Relaxed surfaces of NbTlI6 (R3)

Miller indices refer to the conventional cell with roughly a = 7.8 Å, c = 19.0 Å. A slab's termination, or an adsorbate's site, needn't be the most stable one. Unless it was free, the lattice is the bulk crystal's, which may come from another functional.

A (0001) slab (12 I, 2 Nb and 2 Tl atoms), relaxed in r2SCAN+rVV10 with the first 6 atoms held:
16
Lattice="7.6747 0 0 -3.8373 6.6464 0 0 0 24.3043" pbc="T T F"
I 2.256 0.058 10.616
I 6.496 1.925 10.616
I 2.76 4.663 10.616
I 1.391 2.662 13.688
I -2.228 4.111 13.688
I 0.836 6.52 13.688
I 0.852 2.08 7.382
I -2.462 4.869 7.382
I 1.611 6.344 7.382
Tl 3.837 2.215 8.681
Nb 0 0 9.035
Tl 0 0 14.977
Nb 0 4.431 15.313
I -1.066 2.436 16.912
I 2.261 4.505 16.912
I -1.195 6.352 16.912

A (10-17) slab (30 I, 5 Nb and 5 Tl atoms), relaxed in r2SCAN+rVV10 with the first 17 atoms held:
40
Lattice="7.6747 0 0 -3.8373 16.7384 0 0 0 29.1622" pbc="T T F"
Nb 3.837 0.95 12.065
I 2.446 12.557 12.392
Tl 3.837 15.505 12.577
I 4.915 3.388 12.8
I -1.61 11.214 12.937
I 1.581 1.497 13.568
I 3.001 8.982 13.843
I 1.179 16.506 14.27
Nb 3.837 11.53 14.566
I -1.391 6.399 14.892
Tl 0 9.347 15.078
I -2.76 13.969 15.3
I 2.228 5.056 15.437
I 1.581 12.077 16.068
I 6.838 2.824 16.344
I 5.016 10.348 16.771
Nb 0 5.372 17.067
I -1.406 8.264 7.442
I 2.213 6.779 7.935
I -0.897 4.638 8.818
Nb -0.04 7.226 9.518
I 2.477 1.967 9.893
Tl 3.796 4.992 10.119
I 1.06 9.565 10.322
I 6.074 0.606 10.441
I 5.383 7.658 11.121
I -0.843 15.121 11.347
I 1.126 5.952 11.759
I 2.354 0.179 17.404
Tl 3.821 3.165 17.571
I 1.03 7.828 17.823
I 2.156 15.791 17.935
I 5.394 5.855 18.593
I -0.785 13.283 18.754
I 1.198 4.197 19.28
Tl 3.565 13.356 19.452
Nb -0.146 15.864 19.548
I 4.474 1.585 20.476
I -2.476 15.959 21.03
I 1.28 14.686 21.645

A (10-14) slab (18 I, 3 Nb and 3 Tl atoms), relaxed in r2SCAN+rVV10 with the first 8 atoms held:
24
Lattice="7.6747 0 0 0 10.8719 0 0 0 27.2502" pbc="T T F"
I 6.065 4.843 12.079
I 1.179 10.3 12.16
I 3.001 2.879 13.475
Nb 3.837 5.526 13.592
I 4.915 8.068 13.746
Tl 0 3.519 14.593
I 1.581 6.404 14.929
I 6.283 0.607 15.09
I 6.297 0.664 7.434
I 2.25 10.234 8.238
I 6.832 8.34 9.608
Nb 0.004 0.163 9.688
I 1.093 2.622 9.925
Tl 3.853 9.007 10.755
I 5.427 0.948 11.153
I 2.472 6.048 11.268
I 2.234 10.445 15.878
I 5.01 4.893 16.053
I 6.942 8.25 17.262
Nb 7.625 0.058 17.402
I 0.75 2.666 17.741
Tl 3.665 8.559 18.039
I 5.283 0.545 18.834
I 1.322 10.294 19.767

A (01-15) slab (24 I, 4 Nb and 4 Tl atoms), relaxed in r2SCAN+rVV10 with the first 16 atoms held:
32
Lattice="7.6747 0 0 3.8373 12.7425 0 0 0 29.4524" pbc="T T F"
Tl 7.675 5.313 11.727
I 1.61 2.476 11.866
I 6.597 8.403 12.208
I 5.229 1.216 12.582
Nb 3.837 3.559 13.123
I 2.659 6.022 13.561
I 4.674 11.535 13.96
I 6.094 4.399 14.484
Tl 7.675 12.278 15.012
I 9.284 9.44 15.151
I 2.76 2.625 15.493
I 5.229 8.181 15.867
Nb 3.837 10.523 16.408
I 6.496 0.244 16.846
I 8.511 5.757 17.245
I 6.094 11.364 17.769
I 8.624 10.403 7.449
I 5.333 8.558 8.545
Tl 3.794 11.394 8.748
I 8.862 6.975 9.172
Nb 7.676 9.354 9.905
I 6.659 11.857 10.399
I 4.677 4.556 10.631
I 9.996 10.022 11.262
Tl 3.827 6.473 18.313
I 5.421 3.679 18.384
I 10.444 9.578 18.752
I 1.351 2.403 19.195
Nb 7.662 4.682 19.747
I 6.479 7.202 20.085
I 2.252 5.66 21.033
I 6.57 3.825 22.042

A (2-1-13) slab (24 I, 4 Nb and 4 Tl atoms), relaxed in r2SCAN+rVV10 with the first 10 atoms held:
32
Lattice="7.7005 0 0 -3.8245 12.7308 0 0 0 28.4841" pbc="T T F"
Tl 1.092 11.894 12.522
Nb 3.925 3.492 12.702
I 1.576 2.452 13.757
I -0.029 7.397 13.944
I -1.415 11.01 14.418
I 5.266 1.825 14.454
I 4.091 5.552 14.54
I 2.515 10.07 14.884
Tl 1.092 4.955 15.799
Nb 0.101 9.283 15.979
I 3.65 8.467 7.427
I 2.451 12.209 7.857
I -1.41 11.137 8.32
Tl 5.098 6.175 9.299
Nb 3.888 10.496 9.36
I 1.558 9.409 10.477
I 3.765 1.617 10.655
I 2.5 5.269 11.057
I -2.462 8.737 11.18
I -3.604 12.433 11.323
I 6.39 4.23 11.674
I -2.224 8.195 17.023
I -0.04 0.412 17.241
I 6.321 4.038 17.665
I 1.501 7.616 17.719
I 0.18 11.307 17.889
I 2.54 3.047 18.032
Tl -2.889 10.754 19.081
Nb 0.135 2.403 19.313
I 5.582 1.376 20.396
I 1.621 0.67 20.94
I 0.459 4.439 21.032

A (11-23) slab (24 I, 4 Nb and 4 Tl atoms), relaxed in r2SCAN+rVV10 with the first 16 atoms held:
32
Lattice="7.7005 0 0 3.8245 12.7308 0 0 0 30.1188" pbc="T T F"
I 7.485 4.752 12.898
I 6.311 0.114 13.242
Tl 2.784 6.104 13.236
I 9.061 9.087 13.328
I 6.125 11.908 13.284
Nb 3.775 10.432 13.417
I 5.291 8.13 13.757
I 3.905 3.119 13.944
I 3.609 10.543 16.175
I 2.435 5.905 16.519
Tl 6.609 11.894 16.513
I 1.361 2.147 16.605
I 6.125 4.968 16.561
Nb 3.775 3.492 16.694
I 5.291 1.19 17.034
I 7.729 8.91 17.221
I 7.587 4.201 7.448
Tl 6.41 0.35 10.002
I 2.221 6.019 9.991
I 6.208 7.043 9.967
Nb 7.493 4.691 10.11
I 5.063 3.334 10.224
I 1.255 2.21 10.478
I 3.909 10.108 10.653
I 3.551 3.601 19.462
I 6.106 11.584 19.73
Tl 6.658 4.855 19.753
I 5.233 7.75 19.81
I 9.897 10.756 19.915
Nb 7.652 9.286 20.01
I 9.139 6.951 20.28
I 7.321 9.361 22.684

A (11-20) slab (18 I, 3 Nb and 3 Tl atoms), relaxed in r2SCAN+rVV10 with the first 10 atoms held:
24
Lattice="7.7005 0 0 0.0515 10.8717 0 0 0 26.9386" pbc="T T F"
I 2.358 4.759 11.227
I 1.338 0.87 11.874
I 6.288 4.779 12.276
I 4.04 7.976 12.377
Nb 3.874 5.434 13.455
Tl 1.04 8.859 13.455
I 3.744 2.788 14.291
I 1.524 5.944 14.846
I 6.234 10.195 15.065
I 5.214 6.306 15.711
I 6.342 10.379 7.339
I 2.518 10.231 8.453
I 0.338 2.672 8.602
Nb 0.103 0.026 9.532
Tl 4.937 3.443 9.542
I 7.547 8.292 10.424
I 5.382 0.642 10.963
I 2.4 10.388 16.011
I 7.606 2.623 16.278
Tl 4.61 3.353 17.347
Nb 7.722 10.831 17.342
I 7.731 8.27 18.195
I 5.255 0.39 18.684
I 1.323 0.997 19.457

A (20-25) slab (30 I, 5 Nb and 5 Tl atoms), relaxed in r2SCAN+rVV10 with the first 21 atoms held:
40
Lattice="7.6747 0 0 -3.8373 16.7739 0 0 0 29.6664" pbc="T T F"
I 1.078 6.114 11.855
Nb 0 3.604 12.289
I 1.179 14.114 12.295
I 2.446 9.742 12.381
I 6.838 1.001 12.783
I 5.418 4.766 13.388
I -1.61 8.785 13.469
Tl 3.837 1.88 13.724
I -2.76 12.306 14.351
I 1.179 3.533 14.79
Nb 3.837 9.796 14.785
I -1.391 15.934 14.876
I 3.001 7.194 15.278
I 1.581 10.958 15.884
I 2.228 14.977 15.964
Tl 0 8.073 16.219
I 4.915 1.724 16.846
I 5.016 9.725 17.286
Nb 0 15.989 17.28
I 6.283 5.353 17.372
I -0.836 13.386 17.774
I -1.398 14.214 7.418
I 2.23 13.113 8.496
I 1.089 16.683 9.383
Nb -0.013 14.255 9.722
I 6.381 3.561 9.909
I -0.85 11.604 10.275
I 2.274 2.54 11.029
I -2.26 15.333 10.979
Tl 3.837 12.501 11.214
I 1.531 0.296 18.437
I 2.222 4.469 18.415
Tl 3.752 14.165 18.658
I 0.81 7.946 19.448
Nb -0.063 5.368 19.746
I 1.177 15.968 19.828
I 6.896 2.733 20.247
Tl 3.664 3.306 21.022
I 5.274 6.232 21.006
I 1.259 5.295 22.231

A (10-11) slab (12 I, 2 Nb and 2 Tl atoms), relaxed in r2SCAN+rVV10 with the first 7 atoms held:
16
Lattice="7.6747 0 0 -3.8373 6.6762 0 0 0 25.6052" pbc="T T F"
I -2.256 5.956 10.184
I -0.836 2.239 11.03
Tl 3.837 3.406 11.574
I 1.179 5.337 11.945
I 2.446 1.313 13.66
I 4.915 4.428 14.529
I 6.065 0.833 15.027
I -1.331 3.541 7.359
I 1.121 6.603 8.294
I 2.26 2.972 8.806
Nb -0.003 4.483 9.498
Nb 3.811 2.274 15.799
I 1.508 3.701 16.499
I 3.03 0.068 17.321
Tl -0.09 1.149 17.832
I 5 3.226 18.193

A (01-12) slab (18 I, 3 Nb and 3 Tl atoms), relaxed in r2SCAN+rVV10 with the first 11 atoms held:
24
Lattice="7.6747 0 0 0 7.7005 0 0 0 30.839" pbc="T T F"
I 6.597 0.215 12.577
I 4.674 3.796 12.826
Tl 0 4.916 13.46
I 1.61 2.409 14.797
I 2.659 6.34 14.817
Nb 3.837 3.925 15.472
I 5.229 1.576 15.982
I 6.094 5.266 16.344
I 2.76 4.091 18.013
I 0.836 7.672 18.262
Tl 3.837 1.092 18.896
I 0.811 0.035 7.377
Tl 3.767 1.328 8.08
I 5.317 6.45 9.257
I 6.52 2.601 9.468
Nb 7.643 0.147 10.09
I 1.315 5.497 10.461
I 2.255 1.478 10.926
I 6.508 2.537 20.138
I 5.409 6.33 20.208
Nb 7.664 0.116 20.987
I 1.324 5.524 21.473
I 2.269 1.552 21.701
I 6.572 0.42 23.413

A (21-31) slab (30 I, 5 Nb and 5 Tl atoms), relaxed in r2SCAN+rVV10 with the first 21 atoms held:
40
Lattice="7.7005 0 0 -3.7729 16.753 0 0 0 29.4599" pbc="T T F"
I 4.04 7.132 11.736
I 1.39 10.913 12.109
Nb 3.874 4.411 12.203
I 3.744 1.644 12.411
I 2.409 14.847 12.37
Tl 1.04 7.744 12.988
I -1.361 14.626 13.396
I 1.524 4.589 13.674
I 0.164 0.961 14.227
I 5.214 4.743 14.599
Nb 3.925 14.994 14.694
I -1.467 8.676 14.861
I 3.796 12.226 14.902
Tl 4.865 1.574 15.478
I 2.464 8.456 15.887
I 1.576 15.171 16.165
I 0.215 11.544 16.717
I -2.435 15.326 17.09
Nb 0.049 8.823 17.184
I 2.358 2.506 17.351
I -0.08 6.056 17.392
I -1.36 10.609 7.389
I 2.519 10.236 8.436
I 0.387 13.411 9.339
Nb 0.152 10.602 9.632
I 2.411 4.246 9.905
I -0.153 7.883 9.932
Tl -2.698 13.962 10.396
I 6.281 4.07 10.967
I -2.272 10.916 11.175
Tl 4.877 12.144 17.908
I 6.225 2.481 18.333
I 5.42 8.98 18.686
I 3.762 5.441 19.277
I 1.439 9.137 19.577
Nb 3.849 2.607 19.706
I 0.082 16.67 19.969
Tl 0.762 5.878 20.503
I 1.428 2.707 21.124
I 5.185 3.152 22.016

A (10-10) slab (30 I, 5 Nb and 5 Tl atoms), relaxed in r2SCAN+rVV10 with the first 17 atoms held:
40
Lattice="7.6747 0 0 0 18.8937 0 0 0 27.8405" pbc="T T F"
I 5.418 14.191 11.647
I 4.915 7.893 11.821
I 2.446 4.667 12.035
I 6.065 4.667 13.484
I 1.179 14.191 13.513
I 6.838 10.965 13.678
Nb 3.837 6.295 13.804
Tl 3.837 12.246 13.804
I 1.581 7.893 13.862
I 1.078 1.595 14.036
I 6.283 17.263 14.25
I 5.016 7.893 15.729
I 2.228 17.263 15.699
I 3.001 4.667 15.893
Tl 0 5.948 16.02
Nb 0 18.891 16.02
I 5.418 1.595 16.078
I 4.894 1.748 7.543
I 2.44 17.403 7.565
I 6.021 17.275 9.062
Nb 3.78 0.067 9.314
I 1.511 1.67 9.549
I 1.099 14.207 9.641
I 6.379 10.963 9.79
I 2.282 10.945 11.334
I 4.973 1.564 11.395
I 2.948 17.3 11.446
Nb 0.006 12.597 11.481
Tl 7.619 18.548 11.521
I 4.953 14.108 16.312
I 2.546 10.937 16.557
I 1.169 1.663 17.948
I 6.158 11.001 18.213
I 6.863 17.275 18.152
Tl 3.803 18.543 18.181
Nb 3.839 12.597 18.255
I 1.538 14.196 18.286
I 4.883 14.343 20.205
I 2.94 11.008 20.41
Tl 0.003 12.561 20.589

A (02-21) slab (24 I, 4 Nb and 4 Tl atoms), relaxed in r2SCAN+rVV10 with the first 14 atoms held:
32
Lattice="7.6747 0 0 -3.8373 12.7892 0 0 0 29.1688" pbc="T T F"
I 2.76 7.047 11.96
I -2.228 9.976 13.036
Nb 0 11.635 13.003
I 6.094 0.43 13.222
I 0.836 3.423 13.936
Tl 3.837 4.707 14.034
I 1.391 9.725 14.463
I -1.179 6.572 14.657
I 2.76 0.076 15.233
I 5.447 3.006 16.309
Nb 0 4.665 16.276
I 2.256 6.249 16.495
I 4.674 9.242 17.209
Tl 0 10.526 17.307
I 4.694 4.693 7.337
Tl -0.022 6.201 7.433
I 2.759 7.931 8.143
I 1.503 4.317 9.556
Nb 3.828 5.898 9.753
I -1.546 7.462 9.969
I 0.817 10.422 10.618
Tl 3.87 11.681 10.812
I 5.138 3.942 11.094
I 2.659 0.809 11.388
I 1.334 2.78 17.718
I 2.663 12.362 17.797
I -1.057 5.915 18.434
I 1.585 8.847 19.534
Nb 3.843 10.523 19.594
I -1.556 12.136 19.632
I -2.507 8.674 21.037
I 2.744 11.877 21.632
